Relaxed structures: P-3m1 MgI2(0001) on Fm-3m Li2O(111)

4 cells of MgI2(0001) on 7 of Li2O(111), with [1-210] along [2-31]; the film is strained by +2.8% and +2.8% in the plane and −1.5% along its normal. The learned potential PET-MAD placed the film on the substrate, for up to three pairs of terminations. DFT then relaxed up to 6 Å on each side of the interface, with the rest of the substrate held and the rest of the film rigid, and the same atoms of each slab alone.

The interface (24 I, 98 Li, 12 Mg and 49 O atoms), relaxed in r2SCAN+rVV10:
183
Lattice="-1.6139 8.3859 0 -6.4555 -5.5906 0 0 0 50.4" pbc="T T F"
Li -6.454 -3.729 6.892
Li -4.84 -0.934 6.892
Li -1.612 -0.934 6.892
Li -6.454 1.861 6.892
Li -3.226 1.861 6.892
Li -4.84 4.656 6.892
Li -1.612 4.656 6.892
O -4.839 -2.797 7.52
O -6.453 -0.001 7.52
O -3.225 -0.001 7.52
O -8.067 2.794 7.52
O -4.839 2.794 7.52
O -1.611 2.794 7.52
O -3.225 5.589 7.52
Li -6.451 -1.863 8.178
Li -3.223 -1.863 8.178
Li -4.837 0.932 8.178
Li -1.61 0.932 8.178
Li -6.451 3.727 8.178
Li -3.223 3.727 8.178
Li -1.61 6.522 8.178
Li -4.841 -2.798 9.49
Li -6.455 -0.002 9.49
Li -3.227 -0.002 9.49
Li -4.841 2.793 9.49
Li -1.613 2.793 9.49
Li -3.227 5.588 9.49
Li -1.613 8.383 9.49
O -6.451 -1.864 10.147
O -3.223 -1.864 10.147
O -4.837 0.931 10.147
O -1.609 0.931 10.147
O -6.451 3.726 10.147
O -3.223 3.726 10.147
O -1.609 6.522 10.147
Li -6.454 -3.729 10.794
Li -4.84 -0.934 10.794
Li -1.613 -0.934 10.794
Li -6.454 1.862 10.794
Li -3.227 1.862 10.794
Li -4.84 4.657 10.794
Li -1.613 4.657 10.794
Li -6.455 -1.863 12.099
Li -3.228 -1.863 12.099
Li -4.842 0.932 12.099
Li -1.614 0.932 12.099
Li -6.455 3.727 12.099
Li -3.228 3.727 12.099
Li -1.614 6.522 12.099
O -6.455 -3.727 12.758
O -4.842 -0.932 12.758
O -1.614 -0.932 12.758
O -6.455 1.863 12.758
O -3.228 1.863 12.758
O -4.842 4.659 12.758
O -1.614 4.659 12.758
Li -4.842 -2.795 13.417
Li -6.455 0 13.417
Li -3.228 0 13.417
Li 0 0 13.417
Li -4.842 2.795 13.417
Li -1.614 2.795 13.417
Li -3.228 5.591 13.417
Li -6.455 -3.727 14.735
Li -4.842 -0.932 14.735
Li -1.614 -0.932 14.735
Li -6.455 1.863 14.735
Li -3.228 1.863 14.735
Li -4.842 4.659 14.735
Li -1.614 4.659 14.735
O -4.842 -2.795 15.393
O -6.455 0 15.393
O -3.228 0 15.393
O 0 0 15.393
O -4.842 2.795 15.393
O -1.614 2.795 15.393
O -3.228 5.591 15.393
Li -6.455 -1.863 16.052
Li -3.228 -1.863 16.052
Li -4.842 0.932 16.052
Li -1.614 0.932 16.052
Li -6.455 3.727 16.052
Li -3.228 3.727 16.052
Li -1.614 6.522 16.052
Li -4.842 -2.795 17.37
Li -6.455 0 17.37
Li -3.228 0 17.37
Li 0 0 17.37
Li -4.842 2.795 17.37
Li -1.614 2.795 17.37
Li -3.228 5.591 17.37
O -6.455 -1.863 18.029
O -3.228 -1.863 18.029
O -4.842 0.932 18.029
O -1.614 0.932 18.029
O -6.455 3.727 18.029
O -3.228 3.727 18.029
O -1.614 6.522 18.029
Li -6.455 -3.727 18.688
Li -4.842 -0.932 18.688
Li -1.614 -0.932 18.688
Li -6.455 1.863 18.688
Li -3.228 1.863 18.688
Li -4.842 4.659 18.688
Li -1.614 4.659 18.688
Li -6.456 -1.863 19.999
Li -3.228 -1.863 20
Li -4.842 0.931 20
Li -1.614 0.931 19.999
Li -6.455 3.727 19.999
Li -3.228 3.727 20
Li -1.614 6.522 20
O -6.456 -3.727 20.651
O -4.842 -0.931 20.655
O -1.614 -0.933 20.656
O -6.455 1.863 20.655
O -3.229 1.863 20.655
O -4.841 4.659 20.656
O -1.615 4.659 20.656
Li -4.843 -2.795 21.31
Li -6.457 -0.001 21.314
Li -3.227 0 21.314
Li 0 0 21.311
Li -4.842 2.796 21.314
Li -1.615 2.794 21.31
Li -3.228 5.591 21.314
Li -6.456 -3.727 22.626
Li -4.842 -0.934 22.631
Li -1.612 -0.933 22.634
Li -6.458 1.864 22.631
Li -3.226 1.865 22.632
Li -4.843 4.662 22.634
Li -1.616 4.657 22.634
O -4.846 -2.792 23.284
O -6.459 -0.002 23.294
O -3.226 -0.002 23.294
O -8.065 2.797 23.284
O -4.842 2.798 23.294
O -1.615 2.79 23.284
O -3.228 5.59 23.305
Li -6.457 -1.864 23.912
Li -3.228 -1.861 23.922
Li -4.843 0.932 23.909
Li -1.613 0.932 23.912
Li -6.456 3.727 23.912
Li -3.231 3.726 23.922
Li -1.612 6.52 23.922
I -4.025 -3.297 26.842
I -0.837 -0.487 26.842
I -1.61 3.732 26.841
I -4.847 0.914 26.88
Mg -6.461 -3.747 28.47
Mg -3.23 -0.957 28.493
Mg -7.276 0.446 28.491
Mg -4.037 3.247 28.491
I -5.652 -1.429 30.107
I -2.42 1.385 30.107
I -6.472 2.774 30.106
I -3.235 5.568 30.12
I -4.041 -3.283 33.615
I -0.813 -0.488 33.615
I -4.848 0.91 33.615
I -1.62 3.705 33.615
Mg -6.462 -3.749 35.243
Mg -3.235 -0.953 35.243
Mg -7.269 0.444 35.243
Mg -4.041 3.24 35.243
I -5.656 -1.42 36.871
I -2.428 1.375 36.871
I -6.462 2.773 36.871
I -3.235 5.568 36.871
I -4.04 -3.291 40.387
I -0.812 -0.495 40.387
I -4.847 0.902 40.387
I -1.619 3.698 40.387
Mg -6.46 -3.757 42.01
Mg -3.233 -0.962 42.01
Mg -7.267 0.436 42.01
Mg -4.04 3.231 42.01
I -5.654 -1.426 43.626
I -2.426 1.37 43.626
I -6.461 2.767 43.626
I -3.233 5.563 43.626

The strained slab of P-3m1 MgI2(0001) alone (24 I and 12 Mg atoms), relaxed in r2SCAN+rVV10:
36
Lattice="-1.6139 8.3859 0 -6.4555 -5.5906 0 0 0 30.24" pbc="T T F"
I -4.04 -3.293 6.738
I -0.815 -0.497 6.738
I -4.85 0.898 6.738
I -1.621 3.696 6.738
Mg -6.461 -3.757 8.355
Mg -3.234 -0.963 8.357
Mg -7.27 0.436 8.357
Mg -4.04 3.229 8.356
I -5.655 -1.428 9.981
I -2.426 1.366 9.981
I -6.462 2.764 9.981
I -3.234 5.557 9.981
I -4.04 -3.293 13.491
I -0.813 -0.498 13.491
I -4.847 0.9 13.491
I -1.619 3.695 13.491
Mg -6.462 -3.759 15.119
Mg -3.234 -0.964 15.119
Mg -7.269 0.434 15.119
Mg -4.041 3.229 15.119
I -5.655 -1.43 16.747
I -2.427 1.365 16.747
I -6.462 2.763 16.747
I -3.234 5.558 16.747
I -4.039 -3.301 20.263
I -0.811 -0.506 20.263
I -4.846 0.892 20.263
I -1.618 3.687 20.263
Mg -6.46 -3.767 21.886
Mg -3.232 -0.972 21.886
Mg -7.267 0.426 21.886
Mg -4.039 3.221 21.886
I -5.654 -1.436 23.502
I -2.426 1.359 23.502
I -6.46 2.757 23.502
I -3.233 5.552 23.502
